Relaxed structures from a DFT study of O3 adsorbed on a free monolayer of WSe2

They can include metastable forms and reference structures, such as a clean host or a free molecule. Learned potentials proposed many of the starting structures, and made any amorphous part.

A slab (O3Se32W16), relaxed in r2SCAN+rVV10 with the first atom held:
51
Lattice="13.1999 0 0 -6.5999 11.4314 0 0 0 20" pbc="T T F"
Se 1.65 0.953 5
Se 4.952 0.951 5
Se 8.251 0.95 4.999
Se 11.553 0.952 5
Se 0.002 3.808 5.001
Se 3.301 3.813 4.995
Se 6.603 3.809 4.998
Se 9.903 3.809 5
Se -1.648 6.668 5.001
Se 1.651 6.665 5.003
Se 4.951 6.668 5.001
Se 8.252 6.668 5
Se -3.298 9.525 5.002
Se 0.002 9.524 5.001
Se 3.301 9.524 5
Se 6.599 9.524 4.997
W 0 1.905 6.669
W 3.304 1.913 6.661
W 6.602 1.904 6.664
W 9.9 1.901 6.663
W -1.646 4.762 6.664
W 1.651 4.758 6.666
W 4.953 4.761 6.662
W 8.251 4.762 6.664
W -3.298 7.619 6.665
W 0.001 7.619 6.666
W 3.301 7.62 6.666
W 6.602 7.621 6.665
W -4.954 10.474 6.664
W -1.647 10.477 6.666
W 1.651 10.478 6.665
W 4.952 10.478 6.663
Se 1.657 0.953 8.313
Se 4.951 0.953 8.328
Se 8.252 0.952 8.329
Se 11.549 0.951 8.33
Se 0 3.81 8.335
Se 3.305 3.809 8.329
Se 6.602 3.81 8.328
Se 9.903 3.808 8.327
Se -1.649 6.666 8.33
Se 1.652 6.665 8.331
Se 4.952 6.667 8.328
Se 8.251 6.667 8.329
Se -3.298 9.525 8.329
Se 0.003 9.524 8.331
Se 3.302 9.526 8.33
Se 6.599 9.526 8.331
O 0.339 1.048 10.957
O 1.901 2.548 11.003
O 1.396 1.493 11.511

A slab (O3Se32W16), relaxed in r2SCAN+rVV10 with the first atom held:
51
Lattice="13.1999 0 0 -6.5999 11.4314 0 0 0 20" pbc="T T F"
Se 1.65 0.953 5
Se 4.953 0.953 4.995
Se 8.251 0.954 5.001
Se 11.548 0.954 4.998
Se 0 3.813 5.002
Se 3.3 3.814 5
Se 6.6 3.814 4.998
Se 9.9 3.813 5.001
Se -1.649 6.671 5.001
Se 1.649 6.672 5.002
Se 4.948 6.671 5
Se 8.25 6.672 5.001
Se -3.301 9.53 5.001
Se -0.002 9.529 5.003
Se 3.299 9.528 5.001
Se 6.601 9.53 5
W -0.006 1.905 6.664
W 3.309 1.906 6.662
W 6.6 1.909 6.663
W 9.901 1.908 6.665
W -1.65 4.766 6.666
W 1.65 4.767 6.667
W 4.95 4.766 6.664
W 8.25 4.765 6.664
W -3.298 7.625 6.664
W -0.001 7.623 6.667
W 3.3 7.623 6.666
W 6.597 7.624 6.664
W -4.95 10.48 6.669
W -1.654 10.483 6.667
W 1.65 10.481 6.667
W 4.951 10.482 6.664
Se 1.654 0.959 8.313
Se 4.95 0.959 8.329
Se 8.249 0.956 8.329
Se 11.55 0.953 8.332
Se 0 3.813 8.329
Se 3.301 3.812 8.328
Se 6.6 3.813 8.329
Se 9.899 3.813 8.33
Se -1.651 6.672 8.331
Se 1.65 6.672 8.331
Se 4.95 6.671 8.33
Se 8.249 6.673 8.328
Se -3.301 9.527 8.335
Se -0.002 9.53 8.332
Se 3.301 9.529 8.331
Se 6.598 9.527 8.331
O 3.167 0.359 11.002
O -5.522 11.22 10.96
O 2.003 0.471 11.509

A slab (O3Se32W16), relaxed in r2SCAN+rVV10 with the first atom held:
51
Lattice="13.1999 0 0 -6.5999 11.4314 0 0 0 20" pbc="T T F"
Se 1.65 0.953 5
Se 4.953 0.953 4.995
Se 8.251 0.954 5.001
Se 11.548 0.954 4.997
Se 0 3.813 5.001
Se 3.299 3.814 5
Se 6.6 3.814 4.998
Se 9.9 3.813 5
Se -1.65 6.671 5
Se 1.649 6.672 5.002
Se 4.948 6.671 4.999
Se 8.249 6.672 5
Se -3.301 9.53 5
Se -0.002 9.529 5.003
Se 3.299 9.528 5.001
Se 6.6 9.53 5
W -0.006 1.905 6.664
W 3.309 1.906 6.661
W 6.6 1.909 6.662
W 9.9 1.908 6.665
W -1.65 4.766 6.665
W 1.65 4.767 6.666
W 4.95 4.766 6.664
W 8.249 4.765 6.664
W -3.299 7.625 6.664
W -0.002 7.623 6.666
W 3.3 7.623 6.665
W 6.597 7.624 6.663
W -4.95 10.48 6.669
W -1.654 10.483 6.666
W 1.649 10.481 6.666
W 4.95 10.482 6.663
Se 1.654 0.959 8.313
Se 4.95 0.958 8.329
Se 8.249 0.956 8.328
Se 11.55 0.953 8.331
Se 0 3.813 8.329
Se 3.301 3.812 8.328
Se 6.6 3.813 8.328
Se 9.899 3.813 8.329
Se -1.652 6.672 8.33
Se 1.65 6.672 8.331
Se 4.95 6.671 8.329
Se 8.249 6.673 8.327
Se -3.301 9.526 8.335
Se -0.002 9.53 8.331
Se 3.3 9.529 8.33
Se 6.598 9.527 8.33
O 3.161 0.354 11.002
O -5.528 11.212 10.954
O 1.996 0.462 11.507

A slab (O3Se32W16), relaxed in r2SCAN+rVV10 with the first atom held:
51
Lattice="13.1999 0 0 -6.5999 11.4314 0 0 0 20" pbc="T T F"
Se 1.65 0.953 5
Se 4.952 0.951 5.004
Se 8.251 0.952 5.006
Se 11.552 0.954 5.005
Se 0.001 3.811 5.007
Se 3.299 3.813 5.004
Se 6.601 3.811 5.004
Se 9.902 3.813 5.004
Se -1.649 6.669 5.008
Se 1.65 6.669 5.008
Se 4.95 6.67 5.005
Se 8.253 6.669 5.004
Se -3.299 9.527 5.007
Se 0.001 9.526 5.008
Se 3.3 9.527 5.01
Se 6.602 9.527 5.005
W 0.005 1.905 6.67
W 3.3 1.905 6.664
W 6.601 1.905 6.669
W 9.898 1.91 6.669
W -1.648 4.762 6.672
W 1.649 4.763 6.671
W 4.95 4.764 6.669
W 8.251 4.763 6.669
W -3.3 7.623 6.672
W 0.001 7.622 6.673
W 3.3 7.62 6.673
W 6.603 7.617 6.669
W -4.948 10.483 6.67
W -1.651 10.479 6.671
W 1.65 10.479 6.673
W 4.953 10.48 6.674
Se 1.656 0.956 8.334
Se 4.948 0.955 8.333
Se 8.249 0.955 8.335
Se 11.55 0.956 8.325
Se 0.001 3.808 8.339
Se 3.301 3.808 8.333
Se 6.6 3.811 8.333
Se 9.9 3.813 8.335
Se -1.65 6.668 8.337
Se 1.65 6.667 8.338
Se 4.951 6.667 8.335
Se 8.252 6.667 8.335
Se -3.301 9.528 8.339
Se -0.002 9.527 8.338
Se 3.297 9.525 8.338
Se 6.602 9.524 8.325
O -0.488 1.001 11.038
O -6.011 10.541 11.032
O 6.233 11.247 11.493
